Relaxed structures from a DFT study of Ni(CH3N(CH2)CH2CH(CH3)O) adsorbed on Ni(111)

They can include metastable forms and reference structures, such as a clean host or a free molecule. Learned potentials proposed many of the starting structures, and made any amorphous part.

A slab (C5H11NNi65O, net moment 39.5 μB), relaxed in rev-vdW-DF2 with the first 32 atoms held:
83
Lattice="9.8909 0 0 -4.9455 8.5658 0 0 0 25" pbc="T T F"
Ni 0 0 6
Ni 2.473 0 6
Ni 4.946 0 6
Ni 7.418 0 6
Ni -1.236 2.141 6
Ni 1.236 2.141 6
Ni 3.709 2.141 6
Ni 6.182 2.141 6
Ni -2.473 4.283 6
Ni 0 4.283 6
Ni 2.473 4.283 6
Ni 4.946 4.283 6
Ni -3.709 6.424 6
Ni -1.236 6.424 6
Ni 1.236 6.424 6
Ni 3.709 6.424 6
Ni 0 1.428 8.019
Ni 2.473 1.428 8.019
Ni 4.946 1.428 8.019
Ni 7.418 1.428 8.019
Ni -1.236 3.569 8.019
Ni 1.236 3.569 8.019
Ni 3.709 3.569 8.019
Ni 6.182 3.569 8.019
Ni -2.473 5.71 8.019
Ni 0 5.71 8.019
Ni 2.473 5.71 8.019
Ni 4.946 5.71 8.019
Ni -3.709 7.852 8.019
Ni -1.236 7.852 8.019
Ni 1.236 7.852 8.019
Ni 3.709 7.852 8.019
Ni 1.245 0.712 10.016
Ni 3.718 0.708 10.031
Ni 6.192 0.708 10.041
Ni 8.649 0.713 10.025
Ni 0.001 2.849 10.028
Ni 2.478 2.849 10.033
Ni 4.955 2.848 10.027
Ni -1.238 4.996 10.04
Ni 1.241 4.997 10.026
Ni 3.714 4.989 10.01
Ni 6.189 5 10.042
Ni -2.473 7.133 10.041
Ni 2.47 7.144 10.02
Ni 4.962 7.133 10.047
Ni 7.422 2.873 10.067
Ni -0.015 7.126 10.061
Ni 2.475 0.044 12.015
Ni 4.962 0.007 12.038
Ni 0.002 0.063 12.014
Ni -1.23 2.13 12.038
Ni 1.246 2.145 12.034
Ni 3.717 2.135 12.039
Ni 6.18 2.119 12.039
Ni 0.039 4.259 12.009
Ni 2.474 4.27 12.027
Ni 4.909 4.252 12.004
Ni 1.245 6.42 12.03
Ni 3.658 6.388 11.989
Ni 7.419 4.22 12.1
Ni -1.187 6.449 12.084
Ni 6.127 6.455 12.091
Ni 2.499 8.548 12.074
O -2.469 5.715 13.389
Ni 4.697 7.31 13.863
C -2.463 5.816 14.824
H 5.908 4.312 14.86
H 3.604 4.502 14.912
H -0.346 5.423 14.878
H -1.353 3.979 15.145
H -2.364 6.89 15.062
N 4.919 6.094 15.334
C -1.26 5.054 15.367
C 6.136 5.244 15.406
C 3.703 5.317 15.643
H 2.825 5.969 15.56
C 4.952 7.447 15.744
H -3.97 7.838 16.069
H 4.082 7.79 16.312
H 6.296 4.993 16.471
H -1.167 5.194 16.454
H 3.774 4.905 16.666

A slab (C5H11NNi65O, net moment 39.5 μB), relaxed in rev-vdW-DF2 with the first 32 atoms held:
83
Lattice="9.8909 0 0 -4.9455 8.5658 0 0 0 25" pbc="T T F"
Ni 0 0 6
Ni 2.473 0 6
Ni 4.946 0 6
Ni 7.418 0 6
Ni -1.236 2.141 6
Ni 1.236 2.141 6
Ni 3.709 2.141 6
Ni 6.182 2.141 6
Ni -2.473 4.283 6
Ni 0 4.283 6
Ni 2.473 4.283 6
Ni 4.946 4.283 6
Ni -3.709 6.424 6
Ni -1.236 6.424 6
Ni 1.236 6.424 6
Ni 3.709 6.424 6
Ni 0 1.428 8.019
Ni 2.473 1.428 8.019
Ni 4.946 1.428 8.019
Ni 7.418 1.428 8.019
Ni -1.236 3.569 8.019
Ni 1.236 3.569 8.019
Ni 3.709 3.569 8.019
Ni 6.182 3.569 8.019
Ni -2.473 5.71 8.019
Ni 0 5.71 8.019
Ni 2.473 5.71 8.019
Ni 4.946 5.71 8.019
Ni -3.709 7.852 8.019
Ni -1.236 7.852 8.019
Ni 1.236 7.852 8.019
Ni 3.709 7.852 8.019
Ni 3.712 0.713 10.034
Ni 8.665 0.698 10.044
Ni 0.005 2.848 10.031
Ni 2.472 2.848 10.03
Ni 7.424 2.846 10.04
Ni 1.241 4.996 10.024
Ni 3.728 4.977 10.047
Ni 6.187 4.984 10.027
Ni -2.455 7.14 10.011
Ni 0.005 7.142 10.023
Ni 2.462 7.146 10.002
Ni 4.945 7.135 10.018
Ni 1.234 0.701 10.052
Ni 6.188 0.738 10.07
Ni 4.954 2.858 10.051
Ni -1.244 4.982 10.055
Ni -1.187 2.096 12.019
Ni 1.238 2.118 12.044
Ni 3.679 2.126 12.019
Ni 0.025 4.269 12.031
Ni 2.453 4.269 12.026
Ni -3.644 6.446 11.958
Ni -1.208 6.429 12.025
Ni 1.224 6.419 12.024
Ni 3.632 6.418 11.97
Ni 2.476 8.546 12.038
Ni 0 8.556 12.037
Ni 6.186 2.096 12.114
Ni -2.403 4.289 12.067
Ni 4.893 4.347 12.107
Ni 4.952 8.515 12.124
Ni -2.458 8.56 12.052
O 6.203 3.637 13.401
Ni 4.987 6.695 13.832
C 6.336 3.816 14.825
H 7.822 2.257 14.919
H 4.218 3.539 14.956
H 7.057 4.639 14.978
H 2.507 5.081 14.969
H 6.17 1.706 15.296
N 4.523 5.577 15.331
C 6.887 2.532 15.431
C 4.984 4.166 15.444
H 2.775 6.739 15.567
C 3.091 5.694 15.671
C 5.367 6.652 15.697
H -3.496 6.396 15.965
H 4.897 7.446 16.287
H 7.094 2.663 16.505
H 5.001 3.921 16.523
H 2.924 5.349 16.707

A slab (C5H11NNi65O, net moment 39.4 μB), relaxed in rev-vdW-DF2 with the first 32 atoms held:
83
Lattice="9.8909 0 0 -4.9455 8.5658 0 0 0 25" pbc="T T F"
Ni 0 0 6
Ni 2.473 0 6
Ni 4.946 0 6
Ni 7.418 0 6
Ni -1.236 2.141 6
Ni 1.236 2.141 6
Ni 3.709 2.141 6
Ni 6.182 2.141 6
Ni -2.473 4.283 6
Ni 0 4.283 6
Ni 2.473 4.283 6
Ni 4.946 4.283 6
Ni -3.709 6.424 6
Ni -1.236 6.424 6
Ni 1.236 6.424 6
Ni 3.709 6.424 6
Ni 0 1.428 8.019
Ni 2.473 1.428 8.019
Ni 4.946 1.428 8.019
Ni 7.418 1.428 8.019
Ni -1.236 3.569 8.019
Ni 1.236 3.569 8.019
Ni 3.709 3.569 8.019
Ni 6.182 3.569 8.019
Ni -2.473 5.71 8.019
Ni 0 5.71 8.019
Ni 2.473 5.71 8.019
Ni 4.946 5.71 8.019
Ni -3.709 7.852 8.019
Ni -1.236 7.852 8.019
Ni 1.236 7.852 8.019
Ni 3.709 7.852 8.019
Ni 1.227 0.719 10.026
Ni 3.729 0.721 9.999
Ni 6.191 0.712 10.03
Ni 0 2.855 10.042
Ni 4.956 2.854 10.023
Ni -1.24 5.003 10.042
Ni 1.239 4.996 10.03
Ni 3.715 4.995 10.026
Ni 6.186 4.977 10.007
Ni -2.475 7.134 10.017
Ni -0.008 7.133 10.05
Ni 2.474 7.133 10.032
Ni 8.667 0.71 10.054
Ni 2.46 2.845 10.058
Ni 7.445 2.842 10.071
Ni 4.945 7.158 10.053
Ni 2.529 0.051 11.941
Ni 4.95 0.006 12.034
Ni 6.174 2.136 12.037
Ni 3.736 2.153 12.021
Ni -0.01 4.338 12.015
Ni 2.478 4.301 12.032
Ni 4.941 4.268 12.029
Ni 7.408 4.283 12.042
Ni 6.15 6.349 11.99
Ni 1.223 6.427 12.043
Ni 3.692 6.407 12.032
Ni 2.445 8.541 12.019
Ni 1.287 2.189 12.085
Ni 8.62 2.152 12.103
Ni -1.273 6.449 12.104
Ni 4.989 8.477 12.13
O 0.051 1.41 13.407
Ni -2.908 7.377 13.824
C 0.07 1.389 14.845
H 2.107 2.039 14.802
H 8.294 2.757 14.931
H 4.117 0.891 15.013
H -0.008 3.547 15.068
H 9.37 0.51 15.159
N 2.226 0.017 15.319
C 1.503 1.314 15.375
C -0.592 2.661 15.366
H -0.791 7.791 15.647
C 3.638 0.189 15.711
C -3.355 7.369 15.673
H 5.469 7.426 15.906
H -2.763 6.686 16.289
H 1.5 1.627 16.437
H -0.677 2.636 16.464
H 3.695 0.583 16.742

A slab (C5H11NNi65O, net moment 39.2 μB), relaxed in rev-vdW-DF2 with the first 32 atoms held:
83
Lattice="9.8909 0 0 -4.9455 8.5658 0 0 0 25" pbc="T T F"
Ni 0 0 6
Ni 2.473 0 6
Ni 4.946 0 6
Ni 7.418 0 6
Ni -1.236 2.141 6
Ni 1.236 2.141 6
Ni 3.709 2.141 6
Ni 6.182 2.141 6
Ni -2.473 4.283 6
Ni 0 4.283 6
Ni 2.473 4.283 6
Ni 4.946 4.283 6
Ni -3.709 6.424 6
Ni -1.236 6.424 6
Ni 1.236 6.424 6
Ni 3.709 6.424 6
Ni 0 1.428 8.019
Ni 2.473 1.428 8.019
Ni 4.946 1.428 8.019
Ni 7.418 1.428 8.019
Ni -1.236 3.569 8.019
Ni 1.236 3.569 8.019
Ni 3.709 3.569 8.019
Ni 6.182 3.569 8.019
Ni -2.473 5.71 8.019
Ni 0 5.71 8.019
Ni 2.473 5.71 8.019
Ni 4.946 5.71 8.019
Ni -3.709 7.852 8.019
Ni -1.236 7.852 8.019
Ni 1.236 7.852 8.019
Ni 3.709 7.852 8.019
Ni 6.191 0.719 10.022
Ni 8.672 0.728 10.034
Ni 2.476 2.847 10.032
Ni 4.946 2.848 10.04
Ni 7.43 2.849 10.028
Ni -1.224 4.966 10.021
Ni 3.715 4.993 10.036
Ni 6.19 4.984 10.019
Ni -2.479 7.148 10.021
Ni 0.014 7.141 9.994
Ni 2.474 7.138 10.03
Ni 4.93 7.156 9.995
Ni 1.264 0.704 10.095
Ni 3.696 0.696 10.072
Ni 0.015 2.872 10.079
Ni 1.229 4.986 10.052
Ni -1.182 6.416 11.891
Ni 6.106 6.415 11.943
Ni 4.992 0.01 12.001
Ni 7.436 0.015 12.031
Ni 3.714 2.134 12.039
Ni -1.229 2.158 12.043
Ni 6.195 2.151 12.033
Ni 2.489 4.269 12.018
Ni 1.27 6.434 12.015
Ni 3.706 6.427 12.023
Ni 4.937 8.564 12.033
Ni 1.25 2.141 12.054
Ni 4.947 4.273 12.056
Ni 7.412 4.283 12.059
Ni 0.002 4.336 12.303
Ni -2.444 8.513 12.324
Ni -2.453 5.995 13.722
C 0.219 5.031 14.15
H 0.937 5.87 14.201
O -2.219 7.822 14.223
H -0.131 7.96 14.169
H 0.694 4.153 14.625
N -0.994 5.417 14.925
C -0.966 7.918 14.916
H 3.884 1.492 15.093
H -1.594 3.407 15.082
C -1.464 4.277 15.741
C 4.017 0.62 15.751
C -0.801 6.651 15.758
H -2.428 4.522 16.206
H 4.984 0.723 16.268
H 0.186 6.622 16.257
H 3.206 0.615 16.496
H -0.726 4.037 16.529
H -1.588 6.645 16.53

A slab (C5H11NNi65O, net moment 39.8 μB), relaxed in rev-vdW-DF2 with the first 32 atoms held:
83
Lattice="9.8909 0 0 -4.9455 8.5658 0 0 0 25" pbc="T T F"
Ni 0 0 6
Ni 2.473 0 6
Ni 4.946 0 6
Ni 7.418 0 6
Ni -1.236 2.141 6
Ni 1.236 2.141 6
Ni 3.709 2.141 6
Ni 6.182 2.141 6
Ni -2.473 4.283 6
Ni 0 4.283 6
Ni 2.473 4.283 6
Ni 4.946 4.283 6
Ni -3.709 6.424 6
Ni -1.236 6.424 6
Ni 1.236 6.424 6
Ni 3.709 6.424 6
Ni 0 1.428 8.019
Ni 2.473 1.428 8.019
Ni 4.946 1.428 8.019
Ni 7.418 1.428 8.019
Ni -1.236 3.569 8.019
Ni 1.236 3.569 8.019
Ni 3.709 3.569 8.019
Ni 6.182 3.569 8.019
Ni -2.473 5.71 8.019
Ni 0 5.71 8.019
Ni 2.473 5.71 8.019
Ni 4.946 5.71 8.019
Ni -3.709 7.852 8.019
Ni -1.236 7.852 8.019
Ni 1.236 7.852 8.019
Ni 3.709 7.852 8.019
Ni 1.244 0.715 10.038
Ni 3.72 0.705 10.035
Ni 6.183 0.709 10.027
Ni 8.655 0.707 10.034
Ni 0.011 2.847 10.037
Ni 2.475 2.832 10.001
Ni 7.425 2.852 10.029
Ni -1.246 4.998 10.019
Ni 1.229 5.008 10.027
Ni 3.742 5.004 9.998
Ni -2.468 7.134 10.034
Ni 4.952 7.144 10.023
Ni 4.947 2.866 10.054
Ni 6.168 4.984 10.065
Ni 0.02 7.119 10.075
Ni 2.456 7.119 10.064
Ni 2.548 4.272 11.865
Ni 0.014 0.017 12.03
Ni 2.468 0.002 12.039
Ni 7.425 0.002 12.024
Ni 3.711 2.114 12.031
Ni 6.196 2.131 12.014
Ni 8.657 2.132 12.045
Ni -0.045 4.253 12.008
Ni 7.407 4.273 12.029
Ni -3.709 6.426 12.031
Ni -1.259 6.415 12.027
Ni 3.742 6.435 11.994
Ni 0.002 8.56 12.029
Ni 1.243 2.172 12.105
Ni 4.916 4.264 12.264
Ni 1.235 6.414 12.278
Ni 1.503 4.141 13.792
C 4.511 3.884 14.16
O 1.096 5.974 14.205
H 3.807 6.285 14.19
H 4.57 2.797 14.33
H 2.496 8.365 14.435
H 5.387 4.356 14.65
N 3.264 4.359 14.83
C 3.335 5.822 15.083
C 1.95 6.432 15.259
C 2.001 7.949 15.333
H 0.982 8.359 15.381
H 2.965 2.549 15.879
H 3.992 6.027 15.951
C 3.077 3.618 16.101
H 1.496 6.054 16.2
H 2.563 8.281 16.22
H 2.172 3.972 16.615
H 3.949 3.763 16.767

A slab (C5H11NNi65O, net moment 39.4 μB), relaxed in rev-vdW-DF2 with the first 32 atoms held:
83
Lattice="9.8909 0 0 -4.9455 8.5658 0 0 0 25" pbc="T T F"
Ni 0 0 6
Ni 2.473 0 6
Ni 4.946 0 6
Ni 7.418 0 6
Ni -1.236 2.141 6
Ni 1.236 2.141 6
Ni 3.709 2.141 6
Ni 6.182 2.141 6
Ni -2.473 4.283 6
Ni 0 4.283 6
Ni 2.473 4.283 6
Ni 4.946 4.283 6
Ni -3.709 6.424 6
Ni -1.236 6.424 6
Ni 1.236 6.424 6
Ni 3.709 6.424 6
Ni 0 1.428 8.019
Ni 2.473 1.428 8.019
Ni 4.946 1.428 8.019
Ni 7.418 1.428 8.019
Ni -1.236 3.569 8.019
Ni 1.236 3.569 8.019
Ni 3.709 3.569 8.019
Ni 6.182 3.569 8.019
Ni -2.473 5.71 8.019
Ni 0 5.71 8.019
Ni 2.473 5.71 8.019
Ni 4.946 5.71 8.019
Ni -3.709 7.852 8.019
Ni -1.236 7.852 8.019
Ni 1.236 7.852 8.019
Ni 3.709 7.852 8.019
Ni 1.245 0.711 10.015
Ni 3.722 0.717 10.012
Ni 6.184 0.714 10.025
Ni 8.646 0.716 10.011
Ni 0.008 2.845 10.043
Ni 2.477 2.844 10.033
Ni 7.423 2.853 10.033
Ni -1.229 4.991 10.029
Ni 1.239 4.993 10.028
Ni 3.714 4.992 10.04
Ni 6.183 4.999 10.046
Ni 0.004 7.137 10.025
Ni 4.948 7.124 10.032
Ni 4.949 2.875 10.067
Ni -2.485 7.118 10.054
Ni 2.493 7.124 10.063
Ni 7.4 0.007 12.028
Ni 9.841 0.018 11.957
Ni 3.712 2.124 12.038
Ni 6.193 2.128 12.035
Ni 8.657 2.136 12.047
Ni 2.436 4.248 12.009
Ni -2.43 4.262 12.018
Ni 0.006 4.267 12.041
Ni -1.207 6.412 12.029
Ni 1.222 6.416 12.032
Ni -2.406 8.557 11.991
Ni 0.016 8.561 12.029
Ni 1.245 2.124 12.091
Ni 4.957 4.236 12.092
Ni 3.651 6.438 12.094
Ni -3.648 6.468 12.116
O 4.944 5.723 13.41
Ni 1.197 0.491 13.819
H 3.76 3.811 14.784
C 4.911 5.635 14.841
H 2.773 5.281 14.976
H 3.967 7.559 15.042
H 5.843 5.125 15.149
H -2.339 6.481 15.05
C 3.716 4.795 15.276
N -3.879 7.896 15.365
C 4.819 7.019 15.485
C 0.873 0.702 15.672
H -1.815 8.036 15.726
C -2.604 7.276 15.761
H -0.148 0.992 15.936
H 1.678 1.184 16.237
H 3.716 4.647 16.367
H 4.627 6.877 16.566
H -2.684 6.862 16.783
